Relaxed surfaces of CdY7Ga16 (P6/mmm)

Miller indices refer to the conventional cell with roughly a = 8.3 Å, c = 8.3 Å. A slab's termination, or an adsorbate's site, needn't be the most stable one. Unless it was free, the lattice is the bulk crystal's, which may come from another functional.

A (10-11) slab (2 Cd, 32 Ga and 14 Y atoms), relaxed in r2SCAN with the first 24 atoms held:
48
Lattice="8.3574 0 0 4.1787 10.9863 0 0 0 24.5228" pbc="T T F"
Ga 8.357 4.498 10.352
Ga 6.26 10.02 10.383
Ga 10.455 10.02 10.383
Ga 4.179 4.664 10.485
Cd 4.179 1.45 10.89
Y 8.357 1.45 10.89
Y 6.268 6.943 10.89
Y 10.447 6.943 10.89
Ga 8.357 9.222 11.294
Ga 2.081 3.866 11.396
Ga 6.276 3.866 11.396
Ga 4.179 9.388 11.428
Ga 4.179 7.645 13.095
Ga 2.081 2.271 13.218
Ga 6.276 2.271 13.218
Ga 8.357 7.799 13.243
Y 4.179 4.559 13.612
Y 8.357 4.559 13.612
Y 6.268 10.052 13.612
Y 10.447 10.052 13.612
Ga 8.357 1.319 13.982
Ga 6.276 6.847 14.006
Ga 10.439 6.847 14.006
Ga 4.179 1.473 14.129
Ga 8.357 1.792 7.799
Ga 6.265 7.259 7.799
Ga 10.45 7.259 7.799
Ga 4.179 1.75 7.999
Y 2.086 3.833 8.233
Y 6.271 3.833 8.233
Y 8.357 9.328 8.228
Y 4.179 9.324 8.25
Ga 2.062 0.6 8.376
Ga 6.296 0.6 8.376
Ga 4.179 6.12 8.44
Ga 8.357 6.161 8.477
Ga 2.11 5.249 15.92
Ga 6.247 5.249 15.92
Cd 4.179 7.909 15.936
Ga 8.357 10.742 15.942
Ga 4.179 10.962 16.16
Y 2.071 2.169 16.27
Y 6.286 2.169 16.27
Y 8.357 7.647 16.329
Ga 4.179 4.137 16.747
Ga 8.357 4.29 16.746
Ga 6.239 9.72 16.804
Ga 10.476 9.72 16.804

A (0001) slab (2 Cd, 32 Ga and 14 Y atoms), relaxed in r2SCAN with the first 24 atoms held:
48
Lattice="8.3574 0 0 -4.1787 7.2377 0 0 0 29.892" pbc="T T F"
Y 0 0 11.783
Y 4.179 0 11.783
Y -2.089 3.619 11.783
Y 2.089 3.619 11.783
Ga 2.098 1.211 13.764
Ga 6.26 1.211 13.764
Ga 0 2.422 13.764
Ga 4.179 4.816 13.764
Ga -2.081 6.027 13.764
Ga 2.081 6.027 13.764
Ga 4.179 2.413 13.977
Ga 0 4.825 13.977
Cd 0 0 15.915
Y 4.179 0 15.915
Y -2.089 3.619 15.915
Y 2.089 3.619 15.915
Ga 4.179 2.413 17.854
Ga 0 4.825 17.854
Ga 2.098 1.211 18.067
Ga 6.26 1.211 18.067
Ga 0 2.422 18.067
Ga 4.179 4.816 18.067
Ga -2.081 6.027 18.067
Ga 2.081 6.027 18.067
Cd 0 0 7.455
Y 4.179 0 7.859
Y -2.089 3.619 7.859
Y 2.089 3.619 7.859
Ga 4.179 2.413 9.589
Ga 0 4.825 9.589
Ga 2.083 1.203 9.756
Ga 6.274 1.203 9.756
Ga 0 2.405 9.756
Ga 4.179 4.832 9.756
Ga -2.096 6.035 9.756
Ga 2.096 6.035 9.756
Y 0 0 20.109
Y 4.179 0 20.089
Y -2.089 3.619 20.089
Y 2.089 3.619 20.089
Ga 2.096 1.21 21.868
Ga 6.261 1.21 21.868
Ga 0 2.42 21.868
Ga 4.179 4.817 21.868
Ga -2.083 6.028 21.868
Ga 2.083 6.028 21.868
Ga 4.179 2.413 21.983
Ga 0 4.825 21.983

A (11-22) slab (4 Cd, 64 Ga and 28 Y atoms), relaxed in r2SCAN with the first 36 atoms held:
96
Lattice="11.7541 0 0 0 14.4755 0 0 0 27.2353" pbc="T T F"
Y 2.841 0 12.148
Y 8.718 0 12.148
Ga 11.602 1.211 12.082
Ga 11.59 6.027 12.094
Cd 2.841 7.238 12.148
Y 8.718 7.238 12.148
Ga 11.59 8.449 12.094
Ga 11.602 13.264 12.082
Ga 5.833 1.211 12.215
Ga 5.845 6.027 12.203
Ga 5.845 8.449 12.203
Ga 5.833 13.264 12.215
Ga 4.204 2.413 13.527
Ga 4.204 12.063 13.527
Ga 10.111 2.422 13.557
Y 1.355 3.619 13.618
Y 7.232 3.619 13.618
Y 1.355 10.857 13.618
Y 7.232 10.857 13.618
Ga 10.111 12.053 13.557
Ga 4.354 4.816 13.678
Ga 10.261 4.825 13.709
Ga 4.354 9.66 13.678
Ga 10.261 9.65 13.709
Ga 8.619 1.211 15.032
Ga 8.631 6.027 15.02
Ga 8.631 8.449 15.02
Ga 8.619 13.264 15.032
Y 5.747 0 15.087
Cd 11.624 0 15.087
Ga 2.874 1.211 15.142
Y 5.747 7.238 15.087
Y 11.624 7.238 15.087
Ga 2.874 13.264 15.142
Ga 2.862 6.027 15.153
Ga 2.862 8.449 15.153
Ga 10.537 9.643 7.849
Y 7.567 10.848 7.842
Ga 10.511 12.099 7.784
Y 1.435 10.898 7.944
Ga 4.86 9.787 7.985
Ga 5.11 12.399 8.292
Ga 2.888 8.491 8.845
Ga 2.876 13.313 9.017
Ga 2.984 1.311 9.095
Ga 8.789 8.4 9.099
Y 0.02 14.401 9.241
Ga 9.181 1.318 9.282
Ga 9.042 5.968 9.291
Y 5.878 7.296 9.255
Y 11.715 7.323 9.25
Ga 8.961 13.295 9.272
Cd 5.589 0.496 9.393
Ga 3.18 6.115 9.458
Ga 1.314 4.851 10.424
Ga 7.188 4.842 10.467
Ga 7.138 12.137 10.52
Ga 7.36 2.393 10.634
Y 4.343 3.595 10.598
Ga 1.49 2.425 10.713
Y 10.212 3.657 10.691
Ga 1.428 9.622 10.669
Ga 7.294 9.649 10.669
Y 4.27 10.782 10.819
Y 10.185 10.836 10.76
Ga 1.529 12.094 10.776
Y 10.194 3.544 16.416
Y 4.279 3.598 16.476
Ga 1.181 4.856 16.459
Ga 1.22 9.663 16.522
Y 4.253 10.895 16.544
Ga 1.283 2.384 16.566
Ga 7.17 2.411 16.566
Ga 7.104 9.63 16.602
Y 10.121 10.833 16.637
Ga 7.326 4.899 16.715
Ga 1.397 12.089 16.811
Ga 7.277 12.08 16.768
Cd 8.875 7.733 17.842
Ga 11.284 13.353 17.777
Ga 5.423 13.205 17.945
Y 2.75 0.085 17.985
Y 8.587 0.058 17.98
Ga 5.503 6.057 17.963
Y 2.691 7.163 17.994
Ga 5.283 8.556 17.953
Ga 5.676 1.162 18.137
Ga 11.48 8.549 18.14
Ga 11.588 6.076 18.218
Ga 11.577 1.253 18.39
Ga 9.355 5.161 18.943
Ga 9.604 2.549 19.25
Y 1.275 3.66 19.291
Ga 3.928 2.405 19.386
Y 6.898 3.61 19.393
Ga 3.953 4.861 19.451

A (11-20) slab (3 Cd, 48 Ga and 21 Y atoms), relaxed in r2SCAN with the first 24 atoms held:
72
Lattice="8.2652 0 0 0 14.4755 0 0 0 25.755" pbc="T T F"
Ga 2.152 1.211 11.845
Ga 6.114 1.211 11.845
Y 0 3.619 11.837
Y 4.133 3.619 11.837
Ga 2.152 6.027 11.829
Ga 6.114 6.027 11.829
Ga 2.152 8.449 11.829
Ga 6.114 8.449 11.829
Y 0 10.857 11.837
Y 4.133 10.857 11.837
Ga 2.152 13.264 11.845
Ga 6.114 13.264 11.845
Y 0 0 13.926
Y 4.133 0 13.926
Ga 1.938 2.413 13.926
Ga 6.327 2.413 13.926
Ga 2.152 4.816 13.926
Ga 6.114 4.816 13.926
Cd 0 7.238 13.926
Y 4.133 7.238 13.926
Ga 2.152 9.66 13.926
Ga 6.114 9.66 13.926
Ga 1.938 12.063 13.926
Ga 6.327 12.063 13.926
Ga 2.469 1.272 7.389
Ga 5.797 1.272 7.389
Ga 1.41 5.981 7.434
Ga 6.856 5.981 7.434
Ga 1.41 8.495 7.434
Ga 6.856 8.495 7.434
Ga 2.469 13.204 7.389
Ga 5.797 13.204 7.389
Y 0 3.35 7.687
Y 0 11.126 7.687
Y 4.133 3.71 7.789
Y 4.133 10.765 7.789
Cd 0 0 8.598
Ga 2.056 2.355 9.7
Ga 6.21 2.355 9.7
Ga 2.037 4.854 9.658
Ga 6.228 4.854 9.658
Y 4.133 7.238 9.712
Ga 2.037 9.621 9.658
Ga 6.228 9.621 9.658
Ga 2.056 12.121 9.7
Ga 6.21 12.121 9.7
Y 4.133 0 9.828
Y 0 7.238 10.038
Y 4.133 3.735 15.855
Y 4.133 10.74 15.855
Ga 2.208 1.279 16.114
Ga 6.057 1.279 16.114
Y 0 3.537 16.077
Ga 2.083 5.986 16.085
Ga 6.183 5.986 16.085
Ga 2.083 8.49 16.085
Ga 6.183 8.49 16.085
Y 0 10.938 16.077
Ga 2.208 13.196 16.114
Ga 6.057 13.196 16.114
Cd 0 0 17.2
Y 4.133 7.238 17.973
Y 4.133 0 18.093
Y 0 7.238 18.06
Ga 2.671 2.576 18.317
Ga 5.594 2.576 18.317
Ga 2.671 11.9 18.317
Ga 5.594 11.9 18.317
Ga 1.802 4.912 18.373
Ga 6.463 4.912 18.373
Ga 1.802 9.564 18.373
Ga 6.463 9.564 18.373
